Relaxed structures: I4/mcm V5Si3(101) on P63mc AlN(10-10)

2 cells of V5Si3(101) on 6 of AlN(10-10), with [010] along [1-210]; the film is strained by −0.4% and −4.9% in the plane and +2.5% along its normal. The learned potential PET-MAD placed the film on the substrate, for up to three pairs of terminations. DFT then relaxed up to 6 Å on each side of the interface, with the rest of the substrate held and the rest of the film rigid, and the same atoms of each slab alone.

The strained slab of I4/mcm V5Si3(101) alone (36 Si and 60 V atoms), relaxed in r2SCAN+rVV10:
96
Lattice="9.3047 0 0 0 9.9436 0 0 0 25.6" pbc="T T F"
Si 6.73 0.254 6.711
Si 2.077 5.225 6.711
Si 5.416 3.571 7.018
Si 0.764 8.542 7.018
V 0.493 3.453 7.062
V 5.146 8.425 7.062
V 9.115 0.82 7.169
V 4.462 5.793 7.169
V 4.604 1.196 7.344
V 9.255 6.166 7.346
Si 2.144 1.599 7.502
Si 6.796 6.572 7.501
V 7.339 2.271 7.924
V 2.687 7.242 7.924
V 3.188 3.667 8.322
V 7.841 8.639 8.321
Si 8.301 4.308 8.834
Si 3.648 9.28 8.832
V 0.618 2.544 9.196
Si 5.222 2.588 9.205
V 5.898 4.868 9.193
V 5.269 7.516 9.196
Si 0.57 7.559 9.205
V 1.245 9.84 9.194
V 5.878 0.259 9.298
V 1.226 5.23 9.299
Si 8.314 0.681 9.692
Si 3.662 5.653 9.692
V 3.165 1.411 9.97
V 7.817 6.383 9.97
V 7.316 2.666 10.625
V 2.664 7.638 10.625
Si 2.163 3.403 10.905
Si 6.815 8.375 10.905
V 4.562 3.861 11.272
V 9.215 8.832 11.273
V 0.569 1.584 11.369
Si 5.247 1.561 11.353
Si 0.594 6.533 11.353
V 5.221 6.556 11.369
V 9.216 4.228 11.474
V 4.563 9.2 11.473
Si 6.8 4.725 11.773
Si 2.148 9.697 11.774
V 7.309 0.456 12.146
V 2.657 5.428 12.146
V 3.156 1.715 12.725
V 7.809 6.686 12.725
Si 8.338 2.408 13.104
Si 3.686 7.379 13.104
V 5.93 2.893 13.39
V 1.277 7.865 13.39
V 0.611 0.584 13.509
Si 5.211 0.587 13.511
Si 0.559 5.559 13.511
V 5.264 5.556 13.509
V 1.272 3.272 13.608
V 5.924 8.243 13.608
Si 3.674 3.745 13.925
Si 8.327 8.717 13.925
V 7.804 4.447 14.259
V 3.152 9.418 14.259
V 7.311 0.752 14.852
V 2.658 5.724 14.852
Si 2.147 1.465 15.206
Si 6.8 6.437 15.206
V 4.554 1.915 15.507
V 9.206 6.887 15.507
V 9.199 2.318 15.723
Si 0.604 4.572 15.653
V 5.217 4.592 15.654
V 4.547 7.29 15.723
Si 5.257 9.543 15.653
V 0.565 9.564 15.654
Si 6.787 2.8 16.012
Si 2.135 7.771 16.012
V 2.635 3.49 16.502
V 7.287 8.462 16.502
V 7.821 4.768 16.972
V 3.168 9.74 16.972
Si 8.379 0.576 17.305
Si 3.726 5.548 17.305
V 5.969 0.957 17.514
V 1.317 5.929 17.514
V 1.366 1.358 17.744
V 6.018 6.33 17.744
V 5.297 3.634 17.814
V 0.645 8.606 17.814
Si 0.479 3.643 18.016
Si 5.131 8.614 18.016
Si 3.758 1.815 18.268
Si 8.41 6.787 18.268
V 7.588 2.628 18.396
V 2.936 7.6 18.396
V 2.723 3.945 18.81
V 7.375 8.916 18.81
